Relaxed structures from a DFT study of these cases:
- the reaction Y(hfac)2* + Hhfac(g) → Y(hfac)3* + H* (on O) at a top Y atom (originally bonded to 5 O) on bare bixbyite Y2O3(111)
- the reaction Y(hfac)3* + 3 H* (on O) → Y vacancy holding 3 H + Y(hfac)3(g) at a top Y atom (originally bonded to 5 O) on bare bixbyite Y2O3(111)
- the reaction Y* + 3 Hhfac(g) → Y vacancy holding 3 H + Y(hfac)3(g) at a top Y atom (originally bonded to 5 O) on bare bixbyite Y2O3(111)
- the etch reaction 1/2 Y2O3(s) + 3 Hhfac(g) → Y(hfac)3(g) + 1.5 H2O(g) of bulk Y2O3 (Ia-3)
- a top Y atom (originally bonded to 5 O) carrying 2 hfac (the surface has 2 H on its O atoms) on bare bixbyite Y2O3(111)
- a top Y atom (originally bonded to 5 O) carrying 3 hfac (the surface has 3 H on its O atoms) on bare bixbyite Y2O3(111)

They can include metastable forms and reference structures, such as a clean host or a free molecule. Learned potentials proposed many of the starting structures, and made any amorphous part.

A slab (C15F18H6O78Y48), relaxed in r2SCAN+rVV10 with the first 40 atoms held:
165
Lattice="14.9658 0 0 -7.4829 12.9608 0 0 0 27.5" pbc="T T F"
O -0.028 6.558 6
O -1.793 9.699 6
O 1.81 9.658 6
O 3.585 6.307 6.317
O -3.818 6.697 6.316
O 0.222 12.912 6.317
O 9.199 3.11 6.449
O 7.665 6.412 6.45
O 10.955 0.029 6.457
O 5.573 3.434 6.451
O 2.027 3.454 6.459
O 9.457 9.473 6.458
Y -0.003 8.639 6.75
Y 7.278 2.026 6.811
Y 9.565 5.29 6.811
Y 5.596 5.64 6.811
Y -1.866 5.791 6.893
Y 3.394 8.45 6.894
Y -1.538 11.675 6.894
Y 11.103 2.109 7.04
Y 3.754 2.286 7.041
Y 1.62 5.534 7.039
Y 7.582 8.562 7.041
Y -3.504 8.785 7.039
Y 1.873 11.597 7.039
Y 0.318 2.337 7.259
Y -5.621 11.512 7.259
Y 5.294 12.068 7.259
O 1.976 0.774 7.368
O 13.301 1.325 7.368
O 7.161 10.857 7.368
O 5.379 0.816 7.641
O 11.563 4.25 7.64
O 5.496 7.889 7.642
O -0.355 4.382 7.806
O 3.86 10.463 7.805
O -3.515 11.071 7.805
O -1.696 7.598 8.076
O 1.743 7.694 8.076
O -0.058 10.624 8.076
O 7.56 2.267 8.967
O 5.68 5.276 8.963
O 9.215 5.384 8.974
O 11.011 1.897 9.206
O 3.633 2.468 9.202
O 7.812 8.572 9.205
O -4.044 8.666 9.345
O 1.978 5.126 9.35
O 2.054 12.139 9.362
O 0.256 2.08 9.463
O -5.803 11.678 9.451
O 5.523 12.152 9.453
Y 5.617 1.337 9.818
Y 10.989 4.184 9.835
Y 5.823 7.417 9.823
Y 7.191 10.653 9.816
Y 2.147 0.918 9.855
Y 13.088 1.383 9.865
Y -0.017 4.338 9.987
Y 7.493 4.321 10.012
Y -3.747 10.781 10.009
Y 3.732 10.802 10.004
Y 9.127 1.198 10.223
Y 3.937 4.479 10.18
Y 1.819 7.265 10.218
Y 9.391 7.298 10.205
Y -2.114 7.748 10.214
Y 0.298 10.932 10.201
O -0.292 6.491 10.642
O 2.009 9.496 10.596
O -1.72 9.948 10.593
O 12.936 3.467 10.691
O 5.449 9.446 10.658
O -3.431 12.952 10.691
O 11.366 6.188 10.798
O 7.214 0.086 10.868
O 3.915 6.694 10.854
O 5.75 3.261 11.003
O 9.256 3.295 11.023
O 7.401 6.364 11.028
O 1.793 1.167 12.041
O 7.537 10.996 11.956
O 13.008 0.944 12.131
O 0.282 4.179 12.195
O 3.433 4.21 12.308
O 9.579 7.916 12.302
O -3.966 10.588 12.27
O 3.721 11.131 12.275
O 9.65 0.911 12.442
O 1.599 7.448 12.532
O 0.243 10.719 12.497
O -1.919 7.866 12.709
Y 2.157 9.576 12.834
Y -1.846 10.08 12.788
Y -1.56 3.138 12.899
Y -0.253 6.278 12.868
Y 5.617 9.811 12.875
Y -3.957 12.775 12.928
O 9.46 5.126 13.002
Y 11.184 6.436 13.021
Y 7.501 0.011 13.062
Y 0.111 0.073 13.145
Y 3.62 6.438 13.096
Y 5.415 3.484 13.151
Y 7.744 6.578 13.202
Y 9.025 9.913 13.193
Y 11.417 0.005 13.331
O 7.189 2.222 13.303
Y 9.159 3.026 13.258
Y 1.793 3.094 13.335
O -2.081 5.131 13.487
O 5.701 5.596 13.46
O 3.988 8.543 13.538
O -1.937 12.202 13.586
O 7.259 8.668 13.68
O -0.032 2.082 14.048
O -5.69 11.984 13.995
O 3.818 1.986 14.08
O 5.886 11.769 14.152
O 1.828 5.258 14.378
O 1.715 11.49 14.524
O 11.505 2.348 14.573
H 4.056 1.714 14.974
O 9.564 7.133 15.018
O 7.867 4.681 15.136
H 5.859 11.62 15.102
O 8.902 1.283 15.215
H 1.739 5.388 15.327
F 1.362 9.031 15.323
F 10.881 4.787 15.532
F -0.664 9.783 15.468
C 1.095 11.382 15.619
O 3.917 12.6 15.664
C 11.64 2.561 15.831
F -5.511 9.662 15.812
F 5.559 3.756 15.919
C 0.599 9.963 15.949
C 7.301 5.402 15.972
C 8.809 7.382 15.99
F -2.035 4.512 16.236
C 8.518 0.78 16.281
C 11.683 4.033 16.294
F 4.981 5.76 16.524
C 7.704 6.664 16.456
C 0.75 12.379 16.517
C 5.979 4.867 16.581
C 11.677 0.259 16.701
C 9.17 8.683 16.724
C 11.781 1.648 16.859
F 8.675 2.956 17.238
H 7.094 7.127 17.218
F 0.575 9.671 17.239
C 8.292 1.708 17.493
F -4.683 8.513 17.45
F 8.218 9.161 17.521
H 0.291 12.1 17.454
F 11.266 4.177 17.561
F 5.527 11.542 17.657
F 6.991 1.725 17.831
H 11.937 2.033 17.854
F 6.135 4.52 17.864
C 4.453 12.313 17.92
F 3.413 11.498 18.135
F 8.98 1.271 18.565
F 12.178 0.026 19.047

A slab (C15F18H6O78Y48), relaxed in r2SCAN+rVV10 with the first 40 atoms held:
165
Lattice="14.9658 0 0 -7.4829 12.9608 0 0 0 27.5" pbc="T T F"
O -0.028 6.558 6
O -1.793 9.699 6
O 1.81 9.658 6
O 3.585 6.307 6.317
O -3.818 6.697 6.316
O 0.222 12.912 6.317
O 9.199 3.11 6.449
O 7.665 6.412 6.45
O 10.955 0.029 6.457
O 5.573 3.434 6.451
O 2.027 3.454 6.459
O 9.457 9.473 6.458
Y -0.003 8.639 6.75
Y 7.278 2.026 6.811
Y 9.565 5.29 6.811
Y 5.596 5.64 6.811
Y -1.866 5.791 6.893
Y 3.394 8.45 6.894
Y -1.538 11.675 6.894
Y 11.103 2.109 7.04
Y 3.754 2.286 7.041
Y 1.62 5.534 7.039
Y 7.582 8.562 7.041
Y -3.504 8.785 7.039
Y 1.873 11.597 7.039
Y 0.318 2.337 7.259
Y -5.621 11.512 7.259
Y 5.294 12.068 7.259
O 1.976 0.774 7.368
O 13.301 1.325 7.368
O 7.161 10.857 7.368
O 5.379 0.816 7.641
O 11.563 4.25 7.64
O 5.496 7.889 7.642
O -0.355 4.382 7.806
O 3.86 10.463 7.805
O -3.515 11.071 7.805
O -1.696 7.598 8.076
O 1.743 7.694 8.076
O -0.058 10.624 8.076
O 7.584 2.265 8.983
O 5.696 5.281 8.96
O 9.218 5.378 8.984
O 10.996 1.912 9.219
O 3.63 2.467 9.201
O 7.812 8.565 9.21
O 1.985 5.133 9.336
O 0.252 2.078 9.449
O -4.041 8.652 9.351
O -5.804 11.662 9.447
O 2.055 12.166 9.381
O 5.521 12.154 9.45
Y 5.603 1.327 9.831
Y 11.02 4.177 9.809
Y 5.823 7.421 9.819
Y 7.188 10.655 9.811
Y 2.144 0.903 9.857
Y 13.096 1.384 9.867
Y 0.003 4.329 9.992
Y 7.46 4.308 9.997
Y -3.746 10.788 10.024
Y 3.728 10.805 10.004
Y 3.935 4.484 10.174
Y 1.828 7.263 10.216
Y 9.393 7.304 10.211
Y -2.105 7.737 10.208
Y 0.297 10.928 10.201
Y 9.124 1.21 10.267
O -0.286 6.484 10.647
O 2.012 9.499 10.587
O -1.716 9.927 10.583
O 12.944 3.467 10.677
O 5.445 9.448 10.652
O -3.43 12.95 10.702
O 11.351 6.172 10.84
O 3.933 6.715 10.838
O 7.218 0.078 10.879
O 5.743 3.248 10.996
O 9.268 3.362 11.116
O 7.404 6.343 11.058
O 1.699 1.115 11.986
H 9.446 4.696 12.033
O 7.517 10.981 11.951
O 12.988 0.943 12.13
O 0.287 4.161 12.184
O 3.399 4.301 12.267
O 9.562 7.871 12.326
O -3.974 10.544 12.255
O 3.715 11.133 12.274
O 9.626 0.91 12.508
O 1.61 7.445 12.519
O 0.236 10.689 12.484
O -1.92 7.842 12.726
Y 2.155 9.562 12.831
Y -1.871 10.066 12.782
Y -1.532 3.127 12.9
Y -0.198 6.226 12.883
Y 5.609 9.817 12.867
O 9.461 5.058 12.956
Y -3.692 6.512 13.046
Y -3.948 12.873 13.006
Y 0.106 0.067 13.148
Y 3.626 6.421 13.097
Y -0.022 12.9 13.077
Y 5.318 3.375 13.167
Y 7.653 6.611 13.219
Y 9.037 9.936 13.163
O 7.158 2.149 13.321
Y 1.871 3.025 13.329
Y 3.948 12.952 13.343
Y 9.087 2.861 13.458
O -2.077 5.125 13.498
O 5.7 5.561 13.532
O 3.994 8.545 13.531
O -1.938 12.127 13.601
O 7.252 8.665 13.695
O 3.779 1.977 13.783
O -0.029 2.069 14.048
O -5.702 11.968 13.995
O 5.867 11.758 14.16
O 1.782 5.273 14.351
O 1.664 11.444 14.544
O 11.484 2.277 14.606
O 9.678 6.949 14.95
O 8.043 4.497 15.126
H 5.869 11.589 15.106
O 8.86 1.219 15.294
H 1.708 5.365 15.305
F 1.362 8.968 15.317
F -0.67 9.702 15.479
F 10.924 4.7 15.562
F -5.328 9.493 15.687
C 1.074 11.31 15.651
O 3.883 12.536 15.673
C 11.671 2.479 15.86
F 5.693 3.587 15.881
C 7.423 5.24 15.906
C 8.899 7.24 15.89
C 0.592 9.882 15.961
F -1.981 4.421 16.234
C 11.737 3.948 16.319
C 7.78 6.535 16.339
C 8.519 0.689 16.367
C 6.116 4.692 16.534
F 5.117 5.582 16.524
C 9.247 8.557 16.604
C 0.758 12.288 16.582
C 11.691 0.174 16.708
C 11.835 1.559 16.877
H 7.134 7.021 17.056
F 0.574 9.569 17.246
F 8.253 9.085 17.308
F 8.745 2.842 17.357
F -4.671 8.372 17.418
H 0.335 11.989 17.53
C 8.372 1.588 17.612
F 11.341 4.102 17.59
F 5.553 11.441 17.612
F 6.324 4.341 17.811
H 12.032 1.933 17.869
C 4.484 12.208 17.908
F 7.103 1.598 18.04
F 3.447 11.39 18.127
F 9.136 1.127 18.622
F 4.746 12.862 19.041
